Relaxed point defects in Mg4TiN4 (P-1)

Each is one defect in a periodic cell, named by the atoms that it adds and removes. Nearby atoms may have rearranged, and its site needn't be the most stable one. Unless it was free, the lattice is the bulk crystal's, which may come from another functional.

N in place of one Ti atom (Mg32N33Ti7, charge +2, atomic moments summing to 0.7 μB), loosely relaxed in r2SCAN:
72
Lattice="8.8894 -5.072 -0.0012 -6.3406 -2.5624 -7.7553 6.4677 2.5222 -7.7553" pbc="T T T"
N 6.796 -3.889 -14.737
Ti 7.841 -4.976 -13.43
Mg 5.724 -2.751 -13.28
N 3.983 -3.914 -13.188
N 9.411 -3.903 -13.141
N 6.997 -5.525 -11.834
N 3.535 -0.351 -11.841
Mg 3.225 -2.478 -11.657
Mg 8.561 -2.456 -11.745
Mg 4.945 -5.132 -11.631
Mg 1.51 -0.033 -11.617
N 6.522 -2.162 -11.478
N 1.182 -2.125 -11.443
Mg 2.373 -4.975 -10.088
N 4.107 -3.768 -10.134
N 9.754 -3.476 -10.117
N 10.608 -2.368 -10.106
Mg 7.746 -4.959 -10.048
Mg 4.319 0.124 -10.015
Ti 0.29 -2.66 -9.869
Ti 5.687 -2.701 -9.87
N 10.464 -1.531 -8.992
N 3.127 -6.382 -8.699
N 5.079 -1.304 -8.677
N -0.256 -1.206 -8.735
N 1.305 -3.794 -8.62
N 6.746 -3.809 -8.627
N 3.311 1.132 -8.467
Mg -0.512 -4.978 -8.373
Mg -2.289 -2.714 -8.439
Mg 3.186 -2.685 -8.431
Mg 8.573 -2.679 -8.41
Mg 14 -2.699 -8.428
Mg 4.866 -5.02 -8.341
Mg 6.813 0.048 -8.335
Mg 1.478 0.087 -8.309
Mg 2.21 -5.195 -7.219
Mg 7.674 -5.178 -7.196
Mg 11.286 -2.5 -7.172
Mg -4.996 -2.464 -7.085
Mg 5.882 -2.478 -7.073
Mg 0.495 -2.419 -7.115
Mg 4.241 -0.182 -7.076
Mg 9.535 -0.077 -7.104
N -1.501 -3.869 -6.865
N -3.098 -1.312 -6.912
N 2.353 -1.324 -6.913
N 7.753 -1.331 -6.911
N 3.999 -3.841 -6.805
N 9.41 -3.808 -6.828
N 5.941 1.247 -6.809
Ti -2.057 -2.425 -5.693
Ti 3.349 -2.43 -5.657
Ti 8.749 -2.445 -5.654
Mg 4.647 -5.28 -5.46
Mg 1.282 -0.18 -5.484
N -0.462 -1.367 -5.441
N 4.933 -1.355 -5.369
Mg 6.668 -0.169 -5.444
N 7.745 -3.087 -4.101
N 2.424 -2.933 -4.097
Mg 7.755 -5.124 -3.93
Mg 0.388 -2.61 -3.865
Mg 4.087 0.048 -3.888
Mg 5.777 -2.543 -3.795
N 2.023 0.437 -3.674
N 4.922 -4.573 -3.348
N -0.426 -1.207 -2.357
Mg 3.266 -2.358 -2.337
N 5.014 -1.179 -2.335
Ti 1.184 -0.154 -2.089
N 2.207 -1.303 -0.837

N in place of one Ti atom (Mg32N33Ti7, charge -2, atomic moments summing to 0.6 μB), loosely relaxed in r2SCAN:
72
Lattice="8.8894 -5.072 -0.0012 -6.3406 -2.5624 -7.7553 6.4677 2.5222 -7.7553" pbc="T T T"
N 6.81 -3.882 -14.701
Ti 7.832 -4.977 -13.43
Mg 5.717 -2.763 -13.264
N 9.407 -3.887 -13.164
N 3.961 -3.894 -13.136
N 6.911 -5.567 -11.873
N 3.477 -0.399 -11.806
Mg 4.878 -5.156 -11.659
Mg 3.159 -2.496 -11.653
Mg 8.632 -2.601 -11.544
N 6.528 -2.17 -11.461
Mg 1.407 -0.008 -11.509
N 1.109 -2.161 -11.414
Mg 2.345 -4.962 -10.076
Mg 7.737 -4.99 -10.053
N 9.391 -3.885 -10.125
N 4.048 -3.76 -10.128
Ti 5.66 -2.724 -9.862
Mg 4.226 0.147 -9.947
Ti 0.209 -2.706 -9.832
N 3.122 -6.348 -8.71
N -0.465 -1.364 -8.671
N 5.088 -1.335 -8.684
N 6.635 -3.853 -8.594
N 1.25 -3.844 -8.626
Mg 8.793 -2.643 -8.595
N 10.383 -1.228 -8.615
Mg 13.835 -2.739 -8.452
Mg 1.438 0.221 -8.498
Mg -0.654 -5.14 -8.435
Mg -2.271 -2.697 -8.412
Mg 3.13 -2.703 -8.417
N 3.298 1.078 -8.366
Mg 4.837 -5.018 -8.326
Mg 6.797 0.072 -8.329
Mg 11.291 -2.511 -7.317
Mg 2.156 -5.218 -7.202
Mg 7.643 -5.156 -7.219
Mg 9.585 -0.095 -7.15
Mg -5.034 -2.456 -7.075
Mg 0.401 -2.478 -7.099
Mg 5.899 -2.458 -7.106
Mg 4.175 -0.179 -7.122
N 9.351 -3.828 -6.865
N 2.265 -1.448 -6.874
N -3.136 -1.312 -6.867
N 7.709 -1.289 -6.911
N 3.961 -3.853 -6.808
N -1.47 -3.815 -6.8
N 5.996 1.29 -6.809
Ti 8.754 -2.413 -5.721
Ti 3.331 -2.464 -5.642
Ti -2.092 -2.413 -5.636
Mg 1.238 -0.174 -5.563
Mg 4.63 -5.275 -5.472
Mg 6.652 -0.121 -5.47
N -0.493 -1.354 -5.389
N 4.912 -1.33 -5.407
N 2.483 -3.026 -4.05
N 7.849 -3.006 -4.136
Mg 7.754 -5.071 -3.913
Mg 5.879 -2.398 -3.863
Mg 4.022 0.028 -3.902
Mg 0.417 -2.636 -3.849
N 1.956 0.397 -3.715
N 5.512 -4.624 -3.612
N 5.798 -4.195 -2.497
N 4.959 -1.189 -2.388
Mg 3.282 -2.463 -2.256
N -0.436 -1.225 -2.344
Ti 1.153 -0.148 -2.079
N 2.191 -1.214 -0.834

N in place of one Ti atom (Mg32N33Ti7, charge -4, atomic moments summing to 0.7 μB), loosely relaxed in r2SCAN:
72
Lattice="8.8894 -5.072 -0.0012 -6.3406 -2.5624 -7.7553 6.4677 2.5222 -7.7553" pbc="T T T"
N 6.808 -3.872 -14.712
Ti 7.826 -4.967 -13.449
Mg 5.719 -2.752 -13.281
N 9.416 -3.877 -13.16
N 3.988 -3.871 -13.141
N 6.895 -5.566 -11.887
N 3.483 -0.469 -11.798
Mg 4.845 -5.16 -11.666
Mg 3.13 -2.542 -11.648
Mg 8.647 -2.598 -11.537
N 6.527 -2.193 -11.452
Mg 1.422 0 -11.508
N 1.082 -2.137 -11.414
Mg 2.291 -4.997 -10.057
Mg 7.719 -5.005 -10.055
N 9.364 -3.909 -10.122
N 4.026 -3.779 -10.114
Mg 4.212 0.157 -9.96
Ti 5.639 -2.742 -9.855
Ti 0.192 -2.715 -9.836
N 3.108 -6.358 -8.712
N -0.48 -1.373 -8.665
N 5.06 -1.346 -8.686
N 6.614 -3.868 -8.589
N 1.249 -3.827 -8.618
Mg 13.783 -2.671 -8.589
Mg 8.801 -2.633 -8.594
N 10.308 -1.208 -8.571
Mg 1.419 0.21 -8.486
Mg -2.269 -2.713 -8.394
Mg 3.122 -2.7 -8.405
N 3.283 1.062 -8.368
Mg 4.817 -5.028 -8.3
Mg 6.787 0.081 -8.326
Mg 11.268 -2.488 -7.355
Mg 2.159 -5.212 -7.192
Mg 7.631 -5.165 -7.205
Mg 0.378 -2.491 -7.087
Mg 5.877 -2.46 -7.096
Mg -5.035 -2.429 -7.073
Mg 4.174 -0.172 -7.118
Mg 9.578 -0.075 -7.143
N 9.343 -3.852 -6.875
N 2.249 -1.452 -6.865
N -3.147 -1.31 -6.863
N 7.658 -1.276 -6.907
N 3.942 -3.857 -6.796
N -1.466 -3.791 -6.779
N 5.981 1.296 -6.813
Ti 8.781 -2.381 -5.764
Ti 3.318 -2.465 -5.623
Ti -2.099 -2.399 -5.617
Mg 1.219 -0.176 -5.548
Mg 6.627 -0.131 -5.462
Mg 4.708 -5.215 -5.367
N -0.496 -1.35 -5.374
N 4.896 -1.329 -5.398
N 7.975 -2.9 -4.18
N 2.436 -3.013 -4.049
Mg 7.683 -5.02 -3.867
Mg 4.019 0.019 -3.904
Mg 0.395 -2.643 -3.847
Mg 5.892 -2.506 -3.841
N 5.652 -4.569 -3.688
N 1.965 0.391 -3.711
N 6.278 -4.131 -2.497
N 4.942 -1.185 -2.396
Mg 3.281 -2.5 -2.25
N -0.386 -1.298 -2.346
Ti 1.155 -0.169 -2.078
Mg 5.678 -2.687 -0.833
N 2.198 -1.185 -0.816

Mg in place of one N atom (Mg33N31Ti8, charge +1), loosely relaxed in r2SCAN:
72
Lattice="8.8894 -5.072 -0.0012 -6.3406 -2.5624 -7.7553 6.4677 2.5222 -7.7553" pbc="T T T"
N 6.765 -3.855 -14.62
Ti 7.792 -4.964 -13.434
N 9.392 -3.935 -13.157
Mg 5.702 -2.717 -13.194
N 3.943 -3.915 -13.138
N 6.889 -5.542 -11.842
N 3.433 -0.482 -11.825
Mg 4.851 -5.139 -11.604
Mg 3.115 -2.552 -11.647
Mg 8.615 -2.566 -11.64
Mg 1.391 -0.111 -11.607
N 1.006 -2.337 -11.5
N 6.56 -2.17 -11.418
N 4.028 -3.784 -10.124
N 9.472 -3.838 -10.1
Mg 4.331 0.149 -10.079
Mg 2.299 -5 -10.005
Mg 7.72 -4.961 -10.041
Ti 5.634 -2.717 -9.866
Ti 0.212 -2.652 -9.757
Ti 11.036 -2.771 -9.646
N 3.12 -6.389 -8.691
N 5.049 -1.295 -8.726
N 1.244 -3.812 -8.592
N 6.657 -3.819 -8.591
N 10.379 -1.36 -8.621
N -0.399 -1.273 -8.638
Mg 13.916 -2.589 -8.53
N 3.154 1.189 -8.493
Mg -0.556 -5.106 -8.382
Mg -2.272 -2.701 -8.365
Mg 3.139 -2.695 -8.437
Mg 8.5 -2.712 -8.423
Mg 6.774 0.057 -8.405
Mg 4.835 -5.021 -8.346
Mg 1.319 0.003 -8.348
Mg 2.169 -5.203 -7.179
Mg 4.153 -0.133 -7.213
Mg 7.58 -5.191 -7.126
Mg -5.03 -2.463 -7.069
Mg 5.828 -2.456 -7.094
Mg 9.58 -0.109 -7.143
Mg 0.425 -2.509 -7.049
Mg 11.265 -2.447 -6.992
N 2.333 -1.395 -6.966
N 3.93 -3.843 -6.854
N -3.126 -1.35 -6.91
N 7.688 -1.316 -6.918
N 5.881 1.336 -6.937
N -1.486 -3.837 -6.789
N 9.33 -3.84 -6.782
Ti 3.396 -2.458 -5.651
Ti 8.712 -2.41 -5.682
Mg 1.388 -0.236 -5.654
Mg 6.629 0.021 -5.668
Mg 4.62 -5.288 -5.553
Ti -2.088 -2.415 -5.621
N 4.888 -1.207 -5.461
N -0.408 -1.426 -5.416
N 7.756 -3.054 -4.089
N 2.519 -3.01 -4.074
Mg 8.503 -5.027 -4.004
Mg 6.154 -1.702 -3.962
Mg 0.485 -2.665 -3.861
Mg 3.956 0.079 -3.913
N 1.814 0.412 -3.756
Mg 6.189 -4.19 -3.509
N -0.329 -1.257 -2.358
Mg 3.343 -2.448 -2.29
N 4.965 -1.126 -2.337
Ti 1.23 -0.193 -2.006
N 2.24 -1.286 -0.804

Mg in place of one N atom (Mg33N31Ti8, charge +3), loosely relaxed in r2SCAN:
72
Lattice="8.8894 -5.072 -0.0012 -6.3406 -2.5624 -7.7553 6.4677 2.5222 -7.7553" pbc="T T T"
N 6.794 -3.873 -14.697
Ti 7.848 -4.868 -13.439
N 3.988 -3.937 -13.156
N 9.431 -3.855 -13.141
Mg 5.729 -2.753 -13.13
Mg -1.183 -2.04 -11.963
N 6.942 -5.299 -11.832
N 3.432 -0.552 -11.818
Mg 4.901 -5.198 -11.576
Mg 3.079 -2.596 -11.597
Mg 8.603 -2.512 -11.616
Mg 1.415 -0.095 -11.628
N 0.887 -2.155 -11.478
N 6.576 -2.094 -11.374
N 4.067 -3.806 -10.116
N 9.505 -3.763 -10.069
Mg 2.382 -5.037 -10.022
Mg 7.767 -4.961 -9.991
Mg 4.333 0.037 -10.05
Ti 11.149 -2.856 -9.87
Ti 0.243 -2.784 -9.771
Ti 5.662 -2.743 -9.849
N -0.375 -1.361 -8.676
N 5.039 -1.355 -8.654
N 3.095 -6.43 -8.632
N 6.676 -3.885 -8.576
N 1.323 -3.834 -8.565
N 12.12 -3.838 -8.546
Mg -2.287 -2.755 -8.378
Mg 8.481 -2.823 -8.383
Mg 3.185 -2.711 -8.428
Mg 13.986 -2.723 -8.399
Mg 4.868 -5.078 -8.329
Mg 1.388 0.002 -8.292
Mg 6.787 -0.004 -8.347
Mg -0.453 -4.986 -8.238
Mg 2.257 -5.195 -7.161
Mg 7.6 -5.274 -7.14
Mg 5.847 -2.551 -7.105
Mg 4.163 -0.156 -7.144
Mg -4.981 -2.481 -7.02
Mg 0.427 -2.48 -7.025
Mg 11.311 -2.516 -7.004
N 7.77 -1.408 -6.979
Mg 9.58 -0.064 -6.963
N -3.115 -1.393 -6.879
N 2.307 -1.379 -6.878
N -1.459 -3.882 -6.774
N 4.015 -3.856 -6.806
N 9.403 -3.88 -6.813
N 5.898 1.201 -6.689
Ti 3.36 -2.484 -5.691
Ti 8.782 -2.492 -5.66
Ti -2.089 -2.476 -5.605
Mg 6.824 -0.35 -5.6
Mg 4.724 -5.284 -5.451
Mg 1.199 -0.198 -5.462
N -0.506 -1.395 -5.354
N 4.878 -1.327 -5.292
N 7.868 -2.964 -4.079
N 2.574 -2.894 -3.953
Mg 7.598 -5.07 -3.871
Mg 5.829 -2.673 -3.791
Mg 0.441 -2.586 -3.804
N 5.539 -4.762 -3.639
Mg 3.337 -1.01 -3.573
N 1.936 0.402 -3.627
N -0.439 -1.26 -2.294
N 4.974 -1.318 -2.281
Mg 3.311 -2.821 -1.961
Ti 1.121 -0.2 -2.01
N 2.221 -1.369 -0.813

Mg in place of one N atom (Mg33N31Ti8, charge +5), loosely relaxed in r2SCAN:
72
Lattice="8.8894 -5.072 -0.0012 -6.3406 -2.5624 -7.7553 6.4677 2.5222 -7.7553" pbc="T T T"
N 6.687 -3.887 -14.758
Ti 7.788 -4.896 -13.511
N 4 -3.887 -13.151
N 9.345 -3.848 -13.184
Mg 5.682 -2.738 -13.159
N 6.999 -5.284 -11.832
Mg 1.077 -0.282 -11.753
Mg 8.385 -2.596 -11.659
Mg 3.097 -2.558 -11.561
N 3.211 -0.126 -11.579
Mg 4.885 -5.158 -11.547
N 1 -2.313 -11.442
N 6.369 -1.956 -11.389
Ti 11.489 -3.663 -10.393
N 4.063 -3.764 -10.09
N 9.557 -3.576 -10.095
Mg 4.666 -0.153 -10.099
Mg 7.737 -4.994 -9.953
Mg 2.352 -4.925 -9.994
Ti 0.193 -2.815 -9.788
Ti 5.663 -2.764 -9.81
N -0.428 -1.368 -8.682
N 3.086 -6.31 -8.641
N 5.1 -1.389 -8.619
N 3.262 1.165 -8.63
N 6.69 -3.893 -8.542
N 1.308 -3.746 -8.522
Mg 13.93 -2.702 -8.482
Mg 8.443 -2.818 -8.391
Mg 3.177 -2.659 -8.373
Mg 6.873 0.078 -8.35
Mg 4.852 -5.011 -8.278
Mg -2.287 -2.662 -8.283
Mg 1.411 0.021 -8.268
Mg -0.429 -4.872 -8.159
Mg 4.201 -0.168 -7.214
Mg 7.614 -5.221 -7.11
Mg 2.243 -5.125 -7.147
Mg 5.863 -2.505 -7.055
Mg -5.028 -2.398 -7.06
Mg 11.342 -2.633 -7.028
Mg 0.459 -2.387 -7.016
N 7.807 -1.302 -6.996
Mg 9.491 0.064 -6.999
N 3.982 -3.798 -6.766
N 9.478 -3.806 -6.838
N -3.126 -1.326 -6.788
N 2.325 -1.319 -6.824
N 5.888 1.256 -6.798
N -1.563 -3.815 -6.687
Ti 8.823 -2.408 -5.689
Ti 3.391 -2.414 -5.611
Mg 6.69 -0.213 -5.572
Ti -2.125 -2.364 -5.537
Mg 4.642 -5.221 -5.424
N 4.978 -1.356 -5.364
N -0.51 -1.335 -5.358
Mg 1.257 -0.123 -5.408
Mg 4.293 0.323 -4.196
N 8.057 -3.034 -4.078
Mg 7.608 -5.034 -3.875
N 2.575 -3.061 -3.933
Mg 0.524 -2.536 -3.859
Mg 6.065 -2.515 -3.893
N 5.552 -4.625 -3.586
N 2.267 0.281 -3.588
Mg 4.011 -3.757 -2.69
Mg 3.06 -1.477 -2.735
N -0.375 -1.203 -2.342
N 5.039 -1.613 -2.186
Ti 1.11 -0.045 -2.024
N 2.196 -1.169 -0.82

Mg in place of one N atom (Mg33N31Ti8, charge -1), loosely relaxed in r2SCAN:
72
Lattice="8.8894 -5.072 -0.0012 -6.3406 -2.5624 -7.7553 6.4677 2.5222 -7.7553" pbc="T T T"
N 6.776 -3.843 -14.608
Ti 7.793 -4.962 -13.426
N 9.407 -3.935 -13.157
Mg 5.685 -2.703 -13.202
N 3.941 -3.931 -13.134
N 3.476 -0.623 -11.862
N 6.883 -5.512 -11.826
Mg 4.838 -5.145 -11.61
Mg 3.089 -2.619 -11.644
Mg 8.628 -2.565 -11.639
Mg 1.462 -0.086 -11.604
N 0.996 -2.32 -11.496
N 6.566 -2.197 -11.42
N 4.028 -3.806 -10.112
N 9.475 -3.818 -10.108
Mg 4.294 0.228 -10.136
Mg 2.268 -5.025 -10.005
Mg 7.733 -4.943 -10.037
Ti 5.627 -2.709 -9.869
Ti 0.199 -2.621 -9.772
Ti 11.044 -2.716 -9.691
N 3.114 -6.398 -8.684
N 5.035 -1.281 -8.743
N 1.232 -3.809 -8.613
N 6.659 -3.805 -8.59
N 10.33 -1.362 -8.558
N -0.366 -1.238 -8.631
N 12.08 -3.848 -8.511
Mg 13.914 -2.591 -8.543
Mg -0.567 -5.135 -8.431
Mg -2.277 -2.687 -8.36
Mg 3.133 -2.697 -8.435
Mg 8.532 -2.685 -8.422
Mg 1.35 0.039 -8.356
Mg 6.772 0.053 -8.393
Mg 4.83 -5.027 -8.349
Mg 2.171 -5.201 -7.176
Mg 4.134 -0.102 -7.216
Mg 7.596 -5.184 -7.125
Mg -5.029 -2.463 -7.06
Mg 0.444 -2.509 -7.053
Mg 5.819 -2.44 -7.095
Mg 9.583 -0.093 -7.131
Mg 11.262 -2.46 -6.993
N 2.352 -1.404 -6.971
N 3.934 -3.856 -6.852
N -3.12 -1.346 -6.923
N 7.671 -1.312 -6.905
N 5.904 1.342 -6.925
N 9.309 -3.855 -6.782
N -1.471 -3.819 -6.8
Ti 8.697 -2.424 -5.678
Mg 1.409 -0.231 -5.665
Ti 3.408 -2.486 -5.613
Ti -2.081 -2.406 -5.601
Mg 6.607 -0.005 -5.637
Mg 4.661 -5.285 -5.525
N 4.857 -1.165 -5.462
N -0.37 -1.458 -5.422
N 7.776 -3.053 -4.105
N 2.478 -3.005 -4.068
Mg 8.471 -5.078 -4.006
Mg 0.473 -2.687 -3.86
Mg 6.016 -1.811 -3.91
Mg 3.942 0.112 -3.927
N 1.808 0.41 -3.763
Mg 6.209 -4.242 -3.508
Mg 3.399 -2.476 -2.301
N -0.28 -1.293 -2.346
N 4.912 -1.009 -2.332
Ti 1.243 -0.199 -2.01
N 2.246 -1.283 -0.796

Mg in place of one N atom (Mg33N31Ti8, charge +2, atomic moments summing to 0.4 μB), loosely relaxed in r2SCAN:
72
Lattice="8.8894 -5.072 -0.0012 -6.3406 -2.5624 -7.7553 6.4677 2.5222 -7.7553" pbc="T T T"
N 6.763 -3.859 -14.647
Ti 7.782 -4.967 -13.437
Mg 5.7 -2.72 -13.196
N 3.939 -3.918 -13.139
N 9.381 -3.939 -13.147
N 6.89 -5.541 -11.847
N 3.42 -0.467 -11.831
Mg 4.856 -5.137 -11.604
Mg 8.59 -2.564 -11.646
Mg 3.123 -2.543 -11.646
Mg 1.378 -0.136 -11.607
N 1.01 -2.344 -11.494
N 6.551 -2.163 -11.423
N 4.035 -3.78 -10.122
N 9.46 -3.838 -10.103
Mg 4.336 0.137 -10.091
Mg 2.319 -4.982 -10.007
Mg 7.707 -4.971 -10.037
Ti 5.64 -2.715 -9.864
Ti 0.217 -2.657 -9.751
Ti 10.988 -2.8 -9.657
N 3.112 -6.382 -8.681
N 5.055 -1.291 -8.725
N 1.248 -3.817 -8.579
N 6.663 -3.82 -8.59
N 10.396 -1.356 -8.639
N -0.388 -1.274 -8.638
N 12.052 -3.864 -8.528
Mg 13.947 -2.612 -8.495
Mg -2.28 -2.697 -8.365
Mg 3.151 -2.695 -8.433
Mg 8.489 -2.707 -8.415
Mg 6.777 0.056 -8.404
Mg -0.575 -5.063 -8.345
Mg 4.842 -5.016 -8.346
Mg 1.327 -0.006 -8.342
Mg 2.166 -5.201 -7.175
Mg 4.161 -0.127 -7.218
Mg 7.589 -5.195 -7.136
Mg -5.03 -2.474 -7.067
Mg 5.83 -2.452 -7.1
Mg 9.574 -0.11 -7.148
Mg 0.43 -2.504 -7.04
Mg 11.263 -2.443 -7.005
N 2.339 -1.385 -6.97
N -3.12 -1.346 -6.898
N 7.695 -1.322 -6.912
N 5.882 1.327 -6.924
N -1.492 -3.839 -6.789
N 3.96 -3.836 -6.834
N 9.337 -3.835 -6.785
Ti 3.393 -2.442 -5.658
Ti 8.719 -2.413 -5.682
Mg 1.393 -0.229 -5.653
Mg 6.637 0.014 -5.664
Mg 4.593 -5.324 -5.572
Ti -2.079 -2.42 -5.619
N 4.897 -1.222 -5.456
N -0.405 -1.421 -5.414
N 7.729 -3.074 -4.076
N 2.535 -3.018 -4.076
Mg 8.515 -5.025 -4.009
Mg 6.163 -1.688 -3.952
Mg 0.492 -2.659 -3.862
Mg 3.959 0.078 -3.908
N 1.814 0.415 -3.751
Mg 6.168 -4.203 -3.571
N -0.35 -1.235 -2.353
Mg 3.339 -2.441 -2.291
N 4.97 -1.133 -2.327
Ti 1.22 -0.181 -2.004
N 2.23 -1.284 -0.807

Mg in place of one N atom (Mg33N31Ti8, charge +4, atomic moments summing to 0.4 μB), loosely relaxed in r2SCAN:
72
Lattice="8.8894 -5.072 -0.0012 -6.3406 -2.5624 -7.7553 6.4677 2.5222 -7.7553" pbc="T T T"
N 6.705 -3.878 -14.767
Ti 7.78 -4.924 -13.514
N 9.339 -3.861 -13.207
Mg 5.672 -2.732 -13.215
N 4.002 -3.894 -13.136
N 7.051 -5.334 -11.806
Mg 1.076 -0.256 -11.763
Mg 8.345 -2.636 -11.701
Mg 4.936 -5.172 -11.568
Mg 3.138 -2.553 -11.591
N 3.236 -0.095 -11.602
N 1.066 -2.268 -11.461
N 6.35 -1.98 -11.419
Ti 11.499 -3.685 -10.389
N 4.078 -3.769 -10.086
N 9.554 -3.612 -10.136
Mg 4.644 -0.142 -10.066
Mg 2.357 -4.92 -10.011
Mg 7.782 -4.965 -9.937
Ti 5.667 -2.763 -9.808
Ti 0.263 -2.722 -9.79
N 3.091 -6.305 -8.653
N 5.102 -1.392 -8.611
N -0.345 -1.296 -8.65
N 3.269 1.122 -8.63
N 6.707 -3.874 -8.542
N 1.302 -3.764 -8.531
Mg 13.926 -2.711 -8.481
Mg 8.478 -2.784 -8.372
Mg 3.179 -2.671 -8.359
Mg 4.855 -5.004 -8.276
Mg -0.49 -4.886 -8.256
Mg -2.266 -2.639 -8.328
Mg 6.87 0.075 -8.333
Mg 1.419 0.011 -8.237
Mg 2.214 -5.147 -7.167
Mg 4.201 -0.17 -7.168
Mg 7.642 -5.199 -7.104
Mg 11.282 -2.541 -7.149
Mg -5.025 -2.405 -7.07
Mg 9.534 -0.02 -7.136
Mg 5.874 -2.499 -7.039
Mg 0.457 -2.406 -7.015
N 7.783 -1.314 -6.962
N 3.98 -3.804 -6.759
N 9.473 -3.803 -6.816
N -3.117 -1.307 -6.805
N 2.328 -1.34 -6.803
N 5.895 1.252 -6.809
N -1.557 -3.804 -6.73
Ti 8.812 -2.403 -5.663
Ti -2.117 -2.361 -5.567
Ti 3.392 -2.427 -5.59
Mg 6.697 -0.21 -5.555
Mg 4.633 -5.221 -5.414
N 4.975 -1.361 -5.357
N -0.509 -1.333 -5.355
Mg 1.275 -0.123 -5.398
N 7.995 -3.025 -4.069
Mg 4.357 0.242 -4.032
Mg 7.578 -5.031 -3.87
N 2.568 -3.099 -3.916
Mg 0.509 -2.548 -3.858
Mg 5.984 -2.513 -3.839
N 2.264 0.264 -3.575
N 5.501 -4.6 -3.534
Mg 3.05 -1.541 -2.691
Mg 3.837 -3.957 -2.553
N 5.036 -1.288 -2.269
N -0.386 -1.211 -2.346
Ti 1.105 -0.049 -2.031
N 2.18 -1.156 -0.818

Mg in place of one Ti atom (Mg33N32Ti7, charge -1, atomic moments summing to 0.7 μB), relaxed in r2SCAN:
72
Lattice="8.8894 -5.072 -0.0012 -6.3406 -2.5624 -7.7553 6.4677 2.5222 -7.7553" pbc="T T T"
N 6.826 -3.855 -14.653
Ti 7.862 -4.957 -13.404
N 9.447 -3.881 -13.159
Mg 5.723 -2.73 -13.22
N 3.982 -3.912 -13.129
N 6.964 -5.537 -11.837
N 3.51 -0.428 -11.816
Mg 4.919 -5.147 -11.622
Mg 8.62 -2.553 -11.608
Mg 3.173 -2.507 -11.649
Mg 1.445 -0.047 -11.567
N 1.129 -2.154 -11.426
N 6.548 -2.154 -11.435
N 4.071 -3.773 -10.117
N 9.502 -3.801 -10.127
Mg 2.341 -4.959 -10.037
Mg 7.811 -4.946 -10.05
Mg 4.303 0.129 -9.989
Mg 11.181 -2.65 -9.886
Ti 0.232 -2.706 -9.849
Ti 5.673 -2.711 -9.848
N 3.082 -6.369 -8.698
N -0.393 -1.318 -8.69
N 5.078 -1.308 -8.684
N 1.26 -3.819 -8.599
N 6.697 -3.813 -8.598
N 10.45 -1.235 -8.626
Mg 8.688 -2.643 -8.487
N 3.294 1.219 -8.501
Mg -2.275 -2.679 -8.418
Mg 3.141 -2.674 -8.431
Mg 13.976 -2.706 -8.399
Mg 1.428 0.142 -8.39
Mg -0.628 -5.031 -8.322
Mg 4.839 -5.006 -8.35
Mg 6.816 0.071 -8.32
Mg 2.188 -5.187 -7.181
Mg 7.636 -5.173 -7.207
Mg 11.294 -2.437 -7.161
Mg 4.164 -0.111 -7.167
Mg 9.584 -0.109 -7.172
Mg -5.001 -2.443 -7.084
Mg 0.422 -2.443 -7.092
Mg 5.867 -2.445 -7.095
N -3.118 -1.315 -6.935
N 2.289 -1.342 -6.918
N 7.718 -1.313 -6.896
N -1.466 -3.812 -6.795
N 3.944 -3.815 -6.845
N 9.356 -3.821 -6.817
N 5.971 1.282 -6.8
Ti -2.087 -2.405 -5.656
Ti 3.329 -2.42 -5.665
Ti 8.75 -2.417 -5.673
Mg 4.701 -5.22 -5.529
Mg 1.233 -0.171 -5.501
Mg 6.642 -0.142 -5.46
N -0.483 -1.362 -5.404
N 4.902 -1.316 -5.416
N 2.483 -2.982 -4.067
N 7.821 -2.995 -4.068
Mg 7.629 -5.107 -3.918
N 5.65 -4.57 -3.852
Mg 0.425 -2.614 -3.855
Mg 5.782 -2.509 -3.871
Mg 4.055 0.039 -3.899
N 2 0.424 -3.692
N -0.409 -1.236 -2.352
N 4.978 -1.191 -2.368
Mg 3.28 -2.428 -2.243
Ti 1.156 -0.148 -2.089
N 2.189 -1.224 -0.83

Ti in place of one N atom (Mg32N31Ti9, charge +1, atomic moments summing to 1.1 μB), loosely relaxed in r2SCAN:
72
Lattice="8.8894 -5.072 -0.0012 -6.3406 -2.5624 -7.7553 6.4677 2.5222 -7.7553" pbc="T T T"
N 6.819 -3.842 -14.63
Ti 7.834 -4.858 -13.392
N 3.979 -3.967 -13.146
N 9.425 -3.853 -13.11
Mg 5.719 -2.742 -13.145
Mg -1.059 -2.035 -12.025
N 6.915 -5.389 -11.8
N 3.512 -0.538 -11.718
Mg 4.881 -5.181 -11.589
Mg 3.093 -2.578 -11.637
Mg 1.479 -0.104 -11.603
Mg 8.635 -2.534 -11.498
N 0.917 -2.178 -11.44
N 6.586 -2.132 -11.393
N 9.558 -3.943 -10.079
N 4.057 -3.8 -10.106
Mg 2.376 -5.045 -10.016
Mg 7.78 -4.998 -9.984
Mg 4.263 0.1 -9.95
Ti 11.057 -2.736 -9.864
Ti 0.218 -2.799 -9.755
Ti 5.658 -2.731 -9.849
N 3.095 -6.442 -8.604
N 1.301 -3.858 -8.566
N 6.662 -3.881 -8.604
N -0.422 -1.406 -8.646
N 5.017 -1.351 -8.634
N 12.096 -3.8 -8.479
Mg 8.512 -2.734 -8.467
Mg -2.288 -2.747 -8.356
Mg 3.168 -2.707 -8.431
Mg 13.953 -2.712 -8.353
Mg 6.801 -0.054 -8.363
Mg 4.856 -5.081 -8.328
Mg 1.386 0.036 -8.328
Mg -0.51 -5.062 -8.245
Mg 7.584 -5.256 -7.148
Mg 2.234 -5.201 -7.134
Mg 5.859 -2.53 -7.091
Mg 4.149 -0.113 -7.115
Mg -4.975 -2.557 -6.973
Mg 0.383 -2.508 -7.004
Mg 11.291 -2.468 -7.037
Mg 9.564 -0.079 -6.979
N 7.717 -1.476 -6.947
N -3.134 -1.377 -6.894
N 2.282 -1.386 -6.862
N -1.428 -3.861 -6.762
N 9.338 -3.901 -6.838
N 4 -3.835 -6.801
N 5.89 1.217 -6.662
Ti 3.341 -2.462 -5.681
Ti 8.751 -2.526 -5.66
Ti -2.145 -2.503 -5.589
Mg 7.004 -0.224 -5.643
Mg 4.703 -5.289 -5.474
Mg 1.13 -0.197 -5.48
N -0.546 -1.409 -5.341
N 4.846 -1.285 -5.28
N 7.866 -3.008 -4.052
Mg 7.536 -5.096 -3.862
N 2.548 -2.773 -3.891
Mg 5.85 -2.681 -3.807
Mg 0.362 -2.601 -3.783
N 5.477 -4.755 -3.685
N 1.808 0.458 -3.652
Mg 3.332 -0.805 -3.648
N -0.474 -1.258 -2.267
N 4.94 -1.345 -2.296
Ti 3.325 -2.764 -2.056
Ti 1.089 -0.196 -2.024
N 2.236 -1.411 -0.922
